Relaxed structures: Fm-3m Ag(100) on R-3m Ba2PCl(10-14)

10 cells of Ag(100) on 2 of Ba2PCl(10-14), with [021] along [20-2-1]; the film is strained by +1.8% and +0.5% in the plane and −1.6% along its normal. The learned potential PET-MAD placed the film on the substrate, for up to three pairs of terminations. DFT then relaxed up to 6 Å on each side of the interface, with the rest of the substrate held and the rest of the film rigid, and the same atoms of each slab alone.

The interface (Ag60Ba28Cl14P14), relaxed in r2SCAN+rVV10:
116
Lattice="0 9.1735 0 -9.2891 0 0 0 0 46.08" pbc="T T F"
Ba -6.969 2.247 6.79
Ba -2.325 2.247 6.79
P -4.649 4.255 6.91
P -0.005 4.255 6.91
Cl -9.285 8.939 6.892
Cl -4.64 8.939 6.892
Ba -6.97 6.428 6.967
Ba -2.326 6.428 6.967
Ba -4.648 4.469 10.006
Ba -0.003 4.469 10.006
Cl -6.965 2.025 10.054
Cl -2.321 2.025 10.054
P -6.969 6.609 10.092
P -2.325 6.609 10.092
Ba -4.644 8.75 10.205
Ba 0 8.75 10.205
Ba -6.967 6.79 13.269
Ba -2.322 6.79 13.269
Cl -4.645 4.354 13.372
Cl 0 4.354 13.372
P -4.645 8.941 13.372
P 0 8.941 13.372
Ba -6.967 1.918 13.475
Ba -2.322 1.918 13.475
Ba -4.645 9.142 16.533
Ba 0 9.142 16.533
P -6.967 2.119 16.635
P -2.322 2.119 16.635
Cl -6.967 6.706 16.635
Cl -2.322 6.706 16.635
Ba -4.645 4.269 16.738
Ba 0 4.269 16.738
Ba -6.967 2.32 19.796
Ba -2.322 2.32 19.796
P -4.645 4.47 19.899
P 0 4.47 19.899
Cl -4.645 9.057 19.899
Cl 0 9.057 19.899
Ba -6.967 6.621 20.002
Ba -2.322 6.621 20.002
Ba -4.646 4.646 23.005
Ba -0.005 4.646 23.004
Cl -6.972 2.155 23.206
Cl -2.324 2.152 23.208
P -6.97 6.821 23.198
P -2.327 6.825 23.192
Ba -4.648 8.912 23.43
Ba -0.005 8.908 23.434
Cl -4.641 4.286 26.063
Cl -0.023 4.289 26.068
Ba -6.971 6.743 26.397
Ba -2.317 6.694 26.387
Ba -2.331 2.012 26.524
Ba -6.992 2.078 26.495
P -4.663 9.023 26.744
P -0.006 9.004 26.753
Ag -7.97 0.22 29.103
Ag -5.021 1.223 29.087
Ag -4.284 7.662 29.055
Ag -1.398 8.665 29.088
Ag -8.857 3.108 29.336
Ag -6.059 4.004 29.313
Ag -3.261 4.91 29.323
Ag -0.468 5.829 29.333
Ag -7.018 6.67 29.504
Ag -2.301 2.258 29.56
Ag -3.272 0.29 31.249
Ag -6.976 2.066 31.17
Ag -2.35 6.845 31.188
Ag -6.055 8.616 31.241
Ag -0.442 1.216 31.314
Ag -4.283 3.044 31.308
Ag -5.053 5.881 31.295
Ag -8.871 7.686 31.321
Ag -1.401 4.079 31.387
Ag -7.904 4.859 31.374
Ag -7.907 0.327 33.348
Ag -5.133 1.226 33.334
Ag -2.353 2.163 33.325
Ag -8.827 3.061 33.345
Ag -6.047 3.986 33.331
Ag -3.278 4.936 33.329
Ag -6.966 6.757 33.33
Ag -4.194 7.692 33.337
Ag -1.414 8.592 33.348
Ag -0.487 5.861 33.356
Ag -3.267 0.332 35.377
Ag -0.48 1.25 35.377
Ag -6.983 2.167 35.377
Ag -4.196 3.085 35.377
Ag -1.409 4.002 35.377
Ag -7.912 4.919 35.377
Ag -5.125 5.837 35.377
Ag -2.338 6.754 35.377
Ag -8.841 7.671 35.377
Ag -6.054 8.588 35.377
Ag -7.915 0.331 37.396
Ag -5.128 1.248 37.396
Ag -2.341 2.165 37.396
Ag -8.844 3.083 37.396
Ag -6.057 4 37.396
Ag -3.27 4.917 37.396
Ag -0.483 5.835 37.396
Ag -6.986 6.752 37.396
Ag -4.199 7.669 37.396
Ag -1.412 8.587 37.396
Ag -3.272 0.332 39.369
Ag -0.485 1.25 39.369
Ag -6.987 2.167 39.369
Ag -4.201 3.084 39.369
Ag -1.414 4.002 39.369
Ag -7.916 4.919 39.369
Ag -5.13 5.836 39.369
Ag -2.343 6.754 39.369
Ag -8.845 7.671 39.369
Ag -6.059 8.588 39.369

The strained slab of Fm-3m Ag(100) alone (Ag60), relaxed in r2SCAN+rVV10:
60
Lattice="0 9.1735 0 -9.2891 0 0 0 0 23.04" pbc="T T F"
Ag -7.914 0.344 6.523
Ag -5.127 1.261 6.523
Ag -2.341 2.179 6.523
Ag -8.843 3.096 6.523
Ag -6.056 4.013 6.523
Ag -3.269 4.931 6.523
Ag -0.483 5.848 6.523
Ag -6.985 6.766 6.523
Ag -4.198 7.683 6.523
Ag -1.412 8.6 6.523
Ag -3.268 0.343 8.497
Ag -0.481 1.26 8.497
Ag -6.984 2.178 8.497
Ag -4.197 3.095 8.497
Ag -1.41 4.012 8.497
Ag -7.913 4.929 8.497
Ag -5.126 5.847 8.497
Ag -2.339 6.764 8.497
Ag -8.841 7.682 8.497
Ag -6.055 8.599 8.497
Ag -7.912 0.342 10.515
Ag -5.125 1.26 10.515
Ag -2.338 2.177 10.515
Ag -8.84 3.094 10.515
Ag -6.054 4.012 10.515
Ag -3.267 4.929 10.515
Ag -0.48 5.846 10.515
Ag -6.982 6.764 10.515
Ag -4.196 7.681 10.515
Ag -1.409 8.598 10.515
Ag -3.265 0.343 12.525
Ag -0.478 1.26 12.525
Ag -6.981 2.177 12.525
Ag -4.194 3.095 12.525
Ag -1.407 4.012 12.525
Ag -7.91 4.929 12.525
Ag -5.123 5.847 12.525
Ag -2.336 6.764 12.525
Ag -8.839 7.681 12.525
Ag -6.052 8.599 12.525
Ag -7.913 0.341 14.544
Ag -5.126 1.258 14.544
Ag -2.339 2.175 14.544
Ag -8.842 3.093 14.544
Ag -6.055 4.01 14.544
Ag -3.268 4.928 14.544
Ag -0.481 5.845 14.544
Ag -6.984 6.762 14.544
Ag -4.197 7.68 14.544
Ag -1.41 8.597 14.544
Ag -3.27 0.343 16.517
Ag -0.483 1.26 16.517
Ag -6.985 2.177 16.517
Ag -4.199 3.095 16.517
Ag -1.412 4.012 16.517
Ag -7.914 4.929 16.517
Ag -5.128 5.847 16.517
Ag -2.341 6.764 16.517
Ag -8.843 7.681 16.517
Ag -6.056 8.599 16.517
